Relaxed crystal structures

Mn3HF5 (I41md), relaxed in r2SCAN+U:
{"group": "I4_1md", "cell": {"a": 6.862, "c": 19.523}, "sites": [["Mn", "4a", 0, 0, 0.9986], ["Mn", "4a", 0, 0, 0.1669], ["Mn", "4a", 0, 0, 0.3358], ["Mn", "4a", 0, 0, 0.5053], ["Mn", "4a", 0, 0, 0.6771], ["Mn", "4a", 0, 0, 0.8275], ["H", "8b", 0, 0.3051, 0.0024], ["F", "8b", 0, 0.306, 0.1653], ["F", "8b", 0, 0.3046, 0.3323], ["F", "8b", 0, 0.3043, 0.5013], ["F", "8b", 0, 0.3043, 0.6701], ["F", "8b", 0, 0.3052, 0.8396]]}

Mn3HF5 (Pmn21), relaxed in r2SCAN+U:
{"group": "Pmn2_1", "cell": {"a": 9.741, "b": 4.842, "c": 4.83}, "sites": [["Mn", "2a", 0, 0.7739, 0.008], ["Mn", "4b", 0.1587, 0.2459, 0.4741], ["H", "2a", 0, 0.0649, 0.2944], ["F", "2a", 0, 0.4619, 0.6896], ["F", "4b", 0.3325, 0.047, 0.2927], ["F", "4b", 0.3305, 0.4381, 0.6816]]}

Mn2HF3 (P21), relaxed in r2SCAN+U:
{"group": "P2_1", "cell": {"a": 4.82, "b": 4.817, "c": 19.354, "beta": 90.06}, "sites": [["Mn", "2a", 0.7552, 0.9864, 0.0437], ["Mn", "2a", 0.2276, 0.5205, 0.1302], ["Mn", "2a", 0.7568, 0.991, 0.2009], ["Mn", "2a", 0.2512, 0.4948, 0.2802], ["Mn", "2a", 0.7483, -0.002, 0.3718], ["Mn", "2a", 0.2494, 0.4972, 0.455], ["F", "2a", 0.0465, 0.3104, 0.0438], ["F", "2a", 0.4342, 0.6959, 0.0427], ["H", "2a", 0.9374, 0.8078, 0.1242], ["F", "2a", 0.5386, 0.205, 0.123], ["H", "2a", 0.0475, 0.3063, 0.2044], ["H", "2a", 0.4405, 0.6985, 0.2043], ["F", "2a", 0.946, 0.8006, 0.2866], ["F", "2a", 0.5559, 0.1901, 0.2847], ["F", "2a", 0.0575, 0.3021, 0.3684], ["F", "2a", 0.4444, 0.6887, 0.3685], ["F", "2a", 0.9441, 0.8031, 0.4575], ["F", "2a", 0.5554, 0.1916, 0.4576]]}

Mn5H2F8 (I41md), relaxed in r2SCAN+U:
{"group": "I4_1md", "cell": {"a": 6.863, "c": 32.45}, "sites": [["Mn", "4a", 0, 0, 0.9959], ["Mn", "4a", 0, 0, 0.0969], ["Mn", "4a", 0, 0, 0.1974], ["Mn", "4a", 0, 0, 0.2983], ["Mn", "4a", 0, 0, 0.3991], ["Mn", "4a", 0, 0, 0.4998], ["Mn", "4a", 0, 0, 0.6019], ["Mn", "4a", 0, 0, 0.7056], ["Mn", "4a", 0, 0, 0.7989], ["Mn", "4a", 0, 0, 0.8925], ["H", "8b", 0, 0.3066, 0.0004], ["H", "8b", 0, 0.3069, 0.0973], ["F", "8b", 0, 0.3055, 0.1961], ["F", "8b", 0, 0.305, 0.2969], ["F", "8b", 0, 0.3041, 0.3967], ["F", "8b", 0, 0.3041, 0.4979], ["F", "8b", 0, 0.3039, 0.5986], ["F", "8b", 0, 0.3033, 0.6994], ["F", "8b", 0, 0.3041, 0.8003], ["F", "8b", 0, 0.3042, 0.902]]}

Mn5H2F8 (Pmn21), relaxed in r2SCAN+U:
{"group": "Pmn2_1", "cell": {"a": 16.151, "b": 4.826, "c": 4.827}, "sites": [["Mn", "2a", 0, 0.7449, 0], ["Mn", "4b", 0.1044, 0.2461, 0.4955], ["Mn", "4b", 0.2055, 0.7803, 0.0223], ["F", "2a", 0, 0.0574, 0.3042], ["F", "2a", 0, 0.4424, 0.693], ["F", "4b", 0.1021, 0.9528, 0.813], ["F", "4b", 0.1036, 0.5644, 0.2052], ["H", "4b", 0.2009, 0.0569, 0.3215], ["F", "4b", 0.2003, 0.4558, 0.7185]]}

Mn5H2F8 (Pbcn), relaxed in r2SCAN+U:
{"group": "Pbcn", "cell": {"a": 4.852, "b": 5.793, "c": 26.353}, "sites": [["Mn", "8d", 0.9795, 0.1583, 0.053], ["Mn", "8d", 0.9817, 0.8087, 0.1467], ["Mn", "4c", 0, 0.1489, 0.25], ["F", "8d", 0.7255, 0.384, 0.0142], ["F", "8d", 0.2657, 0.386, 0.0842], ["H", "8d", 0.7718, 0.0994, 0.1154], ["F", "8d", 0.2711, 0.5909, 0.1819], ["F", "8d", 0.7293, 0.375, 0.2149]]}
